Relaxed structures from a DFT study of Y on Ga's site at the coherent twin boundary on (111) in GaSb (F-43m)

They can include metastable forms and reference structures, such as a clean host or a free molecule. Learned potentials proposed many of the starting structures, and made any amorphous part.

A guest at one site (Ga119Sb120Y), relaxed in r2SCAN:
240
Lattice="13.009 -7.5107 0 0 15.0215 0 0 0 35.4334" pbc="T T T"
Sb 6.505 -3.756 2.632
Sb 10.841 -3.756 2.634
Sb 0 0 2.635
Sb 4.335 0 2.634
Sb 8.673 0 2.616
Sb 2.168 3.755 2.634
Sb 6.504 3.755 2.632
Sb 10.841 3.756 2.634
Sb 0 7.511 2.632
Sb 4.336 7.511 2.616
Sb 8.674 7.511 2.634
Sb 2.168 11.267 2.634
Ga 8.673 -5.007 3.515
Ga 2.168 -1.251 3.52
Ga 6.51 -1.249 3.505
Ga 10.837 -1.249 3.505
Ga 0.001 2.503 3.52
Ga 4.337 2.504 3.515
Ga 8.673 2.498 3.505
Ga 2.173 6.262 3.505
Ga 6.5 6.262 3.505
Ga 10.842 6.26 3.52
Ga 0.001 10.014 3.515
Ga 4.337 10.009 3.505
Sb 8.673 -5.007 6.167
Sb 2.172 -1.254 6.172
Sb 6.515 -1.249 6.154
Sb 10.833 -1.244 6.154
Sb 0 2.508 6.172
Sb 4.336 2.503 6.167
Sb 8.67 2.493 6.154
Sb 2.176 6.267 6.154
Sb 6.493 6.262 6.154
Sb 10.837 6.257 6.172
Sb 0 10.015 6.167
Sb 4.339 10.003 6.154
Ga 4.355 -2.514 7.019
Ga 0 5.029 7.02
Ga 8.655 4.997 7.019
Ga 10.84 -6.258 7.059
Ga 8.677 -2.504 7.055
Ga 6.503 1.25 7.055
Ga 2.171 1.253 7.059
Ga 10.841 1.256 7.055
Ga 4.334 5.007 7.055
Ga 2.17 8.766 7.055
Ga 6.508 8.76 7.055
Ga 0.001 12.516 7.059
Sb 10.838 -6.258 9.731
Sb 4.371 -2.524 9.679
Sb 8.677 -2.503 9.728
Sb 6.502 1.247 9.728
Sb 2.169 1.253 9.731
Sb 10.837 1.256 9.729
Sb -0.001 5.047 9.679
Sb 4.331 5.007 9.728
Sb 8.637 4.987 9.679
Sb 2.17 8.766 9.728
Sb 6.506 8.758 9.728
Sb -0.001 12.516 9.731
Ga 8.67 -5.007 10.621
Ga 13.008 -4.955 10.556
Ga 2.213 -1.279 10.556
Ga 6.508 -1.255 10.618
Ga 10.839 -1.247 10.618
Ga 4.336 2.504 10.62
Ga 8.667 2.5 10.618
Ga 10.793 6.232 10.556
Ga 2.167 6.264 10.618
Ga 6.498 6.256 10.618
Ga -0.001 10.012 10.621
Ga 4.34 10.011 10.618
Sb 2.385 -1.377 13.181
Sb 0 2.754 13.182
Sb 10.624 6.134 13.182
Sb 8.677 -5.009 13.275
Sb 6.55 -1.266 13.274
Sb 10.83 -1.205 13.274
Sb 4.333 2.502 13.275
Sb 8.637 2.472 13.274
Sb 6.459 6.244 13.274
Sb 2.178 6.305 13.274
Sb 0 10.019 13.275
Sb 4.372 9.981 13.274
Ga 6.512 -3.76 14.166
Ga 10.809 -3.688 14.161
Y 0.001 0 14.178
Ga 4.41 -0.007 14.161
Ga 8.672 0 14.172
Ga 10.798 3.695 14.161
Ga 2.199 3.822 14.161
Ga 6.496 3.751 14.167
Ga -0.001 7.52 14.166
Ga 4.336 7.51 14.172
Ga 8.598 7.504 14.161
Ga 2.211 11.204 14.161
Sb 6.507 -3.758 16.822
Sb 10.841 -3.754 16.823
Sb 4.337 -0.002 16.823
Sb 8.672 0 16.827
Sb 2.167 3.756 16.823
Sb 6.501 3.753 16.823
Sb 10.838 3.755 16.823
Sb -0.001 7.514 16.822
Sb 4.336 7.51 16.827
Sb 8.671 7.509 16.823
Sb 2.17 11.266 16.823
Sb -0.001 -0.001 17.109
Ga 4.339 -2.506 17.709
Ga 8.673 -2.505 17.711
Ga 6.502 1.25 17.711
Ga 10.839 1.253 17.711
Ga -0.001 5.01 17.709
Ga 4.334 5.006 17.711
Ga 8.668 5.005 17.709
Ga 2.167 8.764 17.711
Ga 6.504 8.761 17.711
Ga 10.8 -6.237 17.783
Ga 2.205 1.273 17.783
Ga -0.001 12.472 17.783
Sb 10.809 -6.241 20.421
Sb 4.337 -2.504 20.365
Sb 8.668 -2.503 20.368
Sb 10.842 1.248 20.368
Sb 2.198 1.269 20.421
Sb 6.506 1.255 20.369
Sb 0 5.008 20.365
Sb 4.34 5.007 20.368
Sb 8.671 5.006 20.365
Sb 2.166 8.759 20.368
Sb 6.501 8.765 20.368
Sb -0.001 12.482 20.421
Ga 8.647 -4.993 21.286
Ga 2.171 -1.255 21.256
Ga 10.838 -1.255 21.25
Ga 6.502 -1.249 21.25
Ga -0.001 2.507 21.256
Ga 4.36 2.517 21.286
Ga 8.675 2.502 21.25
Ga 2.169 6.256 21.25
Ga 6.505 6.262 21.25
Ga 10.836 6.256 21.256
Ga -0.001 9.985 21.286
Ga 4.332 10.013 21.25
Sb 8.66 -5 23.929
Sb 2.17 -1.253 23.908
Sb 6.503 -1.251 23.904
Sb 10.84 -1.253 23.904
Sb 0 2.506 23.908
Sb 4.348 2.51 23.929
Sb 8.674 2.503 23.904
Sb 2.168 6.258 23.904
Sb 6.505 6.26 23.904
Sb 10.838 6.257 23.908
Sb 0 10 23.929
Sb 4.335 10.014 23.904
Ga 10.839 -3.754 24.795
Ga 6.493 -3.75 24.804
Ga -0.001 -0.001 24.79
Ga 4.337 0 24.795
Ga 8.672 -0.001 24.791
Ga 2.168 3.756 24.795
Ga 6.514 3.761 24.804
Ga 10.839 3.753 24.795
Ga -0.001 7.498 24.804
Ga 4.335 7.51 24.791
Ga 8.67 7.51 24.795
Ga 2.168 11.264 24.795
Sb 6.501 -3.753 27.471
Sb 10.842 -3.755 27.465
Sb 0.001 0 27.461
Sb 4.337 0 27.465
Sb 8.673 0 27.463
Sb 2.169 3.756 27.465
Sb 6.51 3.758 27.471
Sb 10.841 3.755 27.465
Sb 0.001 7.506 27.471
Sb 4.337 7.511 27.463
Sb 8.673 7.51 27.465
Sb 2.169 11.266 27.465
Ga 8.673 -5.006 28.347
Ga 2.169 -1.251 28.349
Ga 0.001 2.504 28.349
Ga 4.338 2.505 28.347
Ga 10.843 6.26 28.349
Ga 0.001 10.014 28.347
Ga 10.84 -1.252 28.353
Ga 6.506 -1.249 28.353
Ga 8.676 2.503 28.353
Ga 2.172 6.258 28.353
Ga 6.506 6.262 28.353
Ga 4.336 10.013 28.353
Sb 8.673 -5.008 30.996
Sb 2.168 -1.252 30.999
Sb 6.505 -1.251 31.001
Sb 10.84 -1.252 31.001
Sb 0 2.503 30.999
Sb 4.336 2.503 30.996
Sb 8.673 2.503 31.001
Sb 2.169 6.259 31.001
Sb 6.504 6.259 31.001
Sb 10.841 6.259 30.999
Sb 0 10.015 30.996
Sb 4.336 10.013 31.001
Ga 10.841 -6.259 31.88
Ga 4.336 -2.503 31.88
Ga 8.673 -2.505 31.879
Ga 2.169 1.252 31.88
Ga 6.503 1.253 31.879
Ga 10.843 1.253 31.879
Ga 0.001 5.007 31.88
Ga 4.337 5.005 31.879
Ga 8.674 5.007 31.88
Ga 2.167 8.763 31.879
Ga 6.507 8.764 31.879
Ga 0.001 12.518 31.88
Sb 10.841 -6.259 34.532
Sb 4.336 -2.504 34.533
Sb 8.673 -2.506 34.53
Sb 2.168 1.251 34.532
Sb 6.502 1.252 34.53
Sb 10.843 1.253 34.53
Sb 0 5.007 34.533
Sb 4.336 5.005 34.53
Sb 8.673 5.007 34.533
Sb 2.166 8.764 34.53
Sb 6.507 8.763 34.53
Sb 0 12.518 34.532
Ga 6.505 -3.755 35.413
Ga 10.842 -3.756 35.415
Ga 0.001 0 35.416
Ga 4.336 0 35.415
Ga 8.673 0 35.401
Ga 2.168 3.755 35.415
Ga 6.505 3.755 35.413
Ga 10.842 3.756 35.415
Ga 0.001 7.511 35.413
Ga 4.337 7.511 35.401
Ga 8.674 7.511 35.415
Ga 2.168 11.267 35.415

A guest at one site (Ga119Sb120Y), relaxed in r2SCAN:
240
Lattice="13.009 -7.5107 0 0 15.0215 0 0 0 35.4334" pbc="T T T"
Y -0.001 0.001 0.004
Sb 6.502 -3.753 2.644
Sb 10.839 -3.755 2.645
Sb 4.337 0.002 2.645
Sb 2.17 3.756 2.645
Sb 6.507 3.757 2.645
Sb 10.842 3.755 2.645
Sb 0 7.508 2.644
Sb 8.672 7.513 2.645
Sb 2.167 11.265 2.645
Sb 8.673 0.001 2.65
Sb 4.337 7.511 2.65
Sb 0.001 0.001 2.934
Ga 8.67 -5.005 3.532
Ga 10.842 -1.253 3.533
Ga 6.504 -1.25 3.533
Ga 4.34 2.506 3.532
Ga 8.675 2.506 3.533
Ga 2.169 6.258 3.533
Ga 6.507 6.26 3.533
Ga 0 10.011 3.532
Ga 4.336 10.016 3.533
Ga 2.208 -1.274 3.605
Ga 0.001 2.55 3.605
Ga 10.803 6.237 3.605
Sb 8.672 -5.007 6.186
Sb 2.2 -1.271 6.241
Sb 6.507 -1.256 6.188
Sb 10.843 -1.249 6.188
Sb 0 2.539 6.241
Sb 4.337 2.504 6.186
Sb 8.668 2.503 6.189
Sb 10.81 6.24 6.241
Sb 2.166 6.262 6.188
Sb 6.502 6.255 6.188
Sb 0 10.012 6.186
Sb 4.341 10.014 6.189
Ga 10.838 -6.257 7.08
Ga 4.362 -2.518 7.112
Ga 8.678 -2.502 7.075
Ga 6.504 1.247 7.075
Ga 2.172 1.253 7.08
Ga 10.838 1.254 7.075
Ga 0.001 5.036 7.112
Ga 4.333 5.008 7.075
Ga 8.649 4.993 7.112
Ga 2.172 8.765 7.075
Ga 6.506 8.758 7.075
Ga 0.001 12.514 7.08
Sb 8.676 -2.505 9.748
Sb 6.503 1.248 9.748
Sb 10.84 1.252 9.748
Sb 4.334 5.005 9.748
Sb 2.17 8.763 9.748
Sb 6.506 8.758 9.748
Sb 2.17 1.251 9.752
Sb 0 5.018 9.774
Sb 8.662 4.999 9.774
Sb 10.839 8.762 9.752
Sb 0 12.514 9.752
Sb 4.348 12.51 9.774
Ga 6.512 -1.252 10.644
Ga 10.835 -1.247 10.644
Ga 0 2.504 10.636
Ga 4.337 2.502 10.636
Ga 8.669 2.494 10.644
Ga 2.173 6.263 10.644
Ga 6.496 6.258 10.644
Ga 10.839 6.256 10.636
Ga 0 10.011 10.636
Ga 4.339 10.004 10.644
Ga 8.671 10.013 10.637
Ga 2.17 13.767 10.636
Sb 8.673 -5.008 13.286
Sb 2.169 -1.253 13.286
Sb 6.509 -1.252 13.292
Sb 10.839 -1.251 13.292
Sb 0.001 2.502 13.286
Sb 4.338 2.502 13.286
Sb 8.673 2.498 13.292
Sb 2.172 6.259 13.292
Sb 6.502 6.259 13.292
Sb 10.842 6.257 13.286
Sb 0.001 10.012 13.286
Sb 4.338 10.009 13.292
Ga 10.841 -3.757 14.167
Ga 4.337 -0.002 14.166
Ga 8.673 -0.002 14.178
Ga 2.169 3.753 14.167
Ga 6.505 3.754 14.168
Ga 10.841 3.753 14.167
Ga 0 7.509 14.168
Ga 4.337 7.509 14.178
Ga 8.673 7.509 14.167
Ga 2.168 11.264 14.167
Ga 6.505 11.264 14.168
Ga 0 15.02 14.168
Sb 6.505 -3.756 16.82
Sb 10.842 -3.757 16.819
Sb 0.001 -0.001 16.82
Sb 4.337 -0.001 16.819
Sb 8.674 -0.001 16.827
Sb 2.17 3.754 16.819
Sb 6.507 3.755 16.82
Sb 10.843 3.755 16.819
Sb 0.001 7.509 16.82
Sb 4.338 7.51 16.827
Sb 8.674 7.51 16.819
Sb 2.169 11.265 16.819
Ga 10.842 -6.26 17.702
Ga 4.337 -2.504 17.701
Ga 8.673 -2.507 17.702
Ga 2.169 1.251 17.702
Ga 6.504 1.252 17.702
Ga 10.843 1.251 17.702
Ga 0.001 5.005 17.701
Ga 4.337 5.004 17.702
Ga 8.674 5.006 17.701
Ga 2.167 8.762 17.702
Ga 6.507 8.762 17.702
Ga 0.001 12.517 17.702
Sb 10.841 -6.259 20.354
Sb 4.336 -2.504 20.354
Sb 8.672 -2.506 20.353
Sb 2.169 1.251 20.354
Sb 6.504 1.253 20.353
Sb 10.844 1.251 20.353
Sb 0.001 5.006 20.354
Sb 4.338 5.005 20.353
Sb 8.674 5.007 20.354
Sb 2.167 8.762 20.353
Sb 6.506 8.764 20.353
Sb 0.001 12.517 20.354
Ga 8.673 -5.008 21.238
Ga 2.167 -1.252 21.236
Ga 6.505 -1.251 21.231
Ga 10.839 -1.253 21.231
Ga 0 2.502 21.236
Ga 4.336 2.503 21.238
Ga 8.674 2.502 21.231
Ga 2.17 6.257 21.231
Ga 6.505 6.26 21.231
Ga 10.842 6.259 21.236
Ga 0 10.014 21.238
Ga 4.335 10.012 21.231
Sb 8.671 -5.006 23.889
Sb 2.168 -1.251 23.887
Sb 10.838 -1.253 23.881
Sb 6.505 -1.248 23.881
Sb 0 2.503 23.887
Sb 4.339 2.505 23.888
Sb 8.676 2.502 23.881
Sb 2.172 6.258 23.881
Sb 6.505 6.263 23.881
Sb 10.842 6.26 23.887
Sb 0 10.013 23.888
Sb 4.334 10.013 23.881
Ga 6.497 -3.751 24.761
Ga 10.841 -3.755 24.772
Ga 0 0 24.778
Ga 4.336 0 24.771
Ga 8.672 0 24.774
Ga 2.167 3.756 24.771
Ga 6.511 3.76 24.761
Ga 10.84 3.756 24.771
Ga 0 7.503 24.761
Ga 4.336 7.511 24.774
Ga 8.672 7.51 24.772
Ga 2.169 11.267 24.772
Sb 10.839 -3.755 27.441
Sb 6.487 -3.743 27.427
Sb 0 0.002 27.449
Sb 4.336 0.004 27.441
Sb 8.673 0.002 27.446
Sb 2.17 3.756 27.441
Sb 6.522 3.767 27.427
Sb 10.843 3.756 27.441
Sb 0 7.492 27.427
Sb 4.336 7.513 27.446
Sb 8.673 7.515 27.441
Sb 2.166 11.267 27.441
Ga 8.652 -4.993 28.297
Ga 2.17 -1.25 28.334
Ga 10.839 -1.254 28.332
Ga 6.502 -1.246 28.332
Ga 0.001 2.507 28.334
Ga 4.358 2.518 28.297
Ga 8.678 2.506 28.332
Ga 2.171 6.257 28.332
Ga 6.508 6.265 28.332
Ga 10.84 6.26 28.334
Ga 0.001 9.992 28.297
Ga 4.332 10.017 28.332
Sb 8.637 -4.986 30.937
Sb 4.369 2.525 30.936
Sb -0.001 9.976 30.936
Sb 2.169 -1.252 30.985
Sb 10.838 -1.254 30.985
Sb 6.501 -1.247 30.985
Sb -0.001 2.508 30.985
Sb 8.676 2.506 30.985
Sb 2.168 6.256 30.985
Sb 6.506 6.264 30.985
Sb 10.838 6.259 30.985
Sb 4.331 10.017 30.985
Ga 10.795 -6.231 31.805
Ga 2.213 1.28 31.806
Ga -0.001 12.467 31.806
Ga 4.337 -2.502 31.874
Ga 8.668 -2.498 31.87
Ga 10.84 1.249 31.87
Ga 6.509 1.256 31.87
Ga -0.001 5.01 31.874
Ga 4.34 5.012 31.87
Ga 8.671 5.009 31.874
Ga 2.168 8.759 31.87
Ga 6.499 8.766 31.87
Sb 10.625 -6.133 34.434
Sb 2.383 1.377 34.435
Sb 0 12.271 34.435
Sb 4.331 -2.5 34.531
Sb 8.637 -2.47 34.529
Sb 10.83 1.207 34.529
Sb 6.549 1.267 34.528
Sb -0.001 5.004 34.531
Sb 4.37 5.04 34.529
Sb 8.676 5.01 34.531
Sb 2.178 8.717 34.528
Sb 6.459 8.778 34.529
Ga 6.496 -3.749 35.422
Ga 10.798 -3.694 35.416
Ga 4.409 0.008 35.416
Ga 8.672 0.002 35.428
Ga 10.81 3.69 35.416
Ga 2.21 3.816 35.416
Ga 6.512 3.761 35.422
Ga 0 7.503 35.422
Ga 4.336 7.512 35.428
Ga 8.599 7.519 35.416
Ga 2.199 11.2 35.416
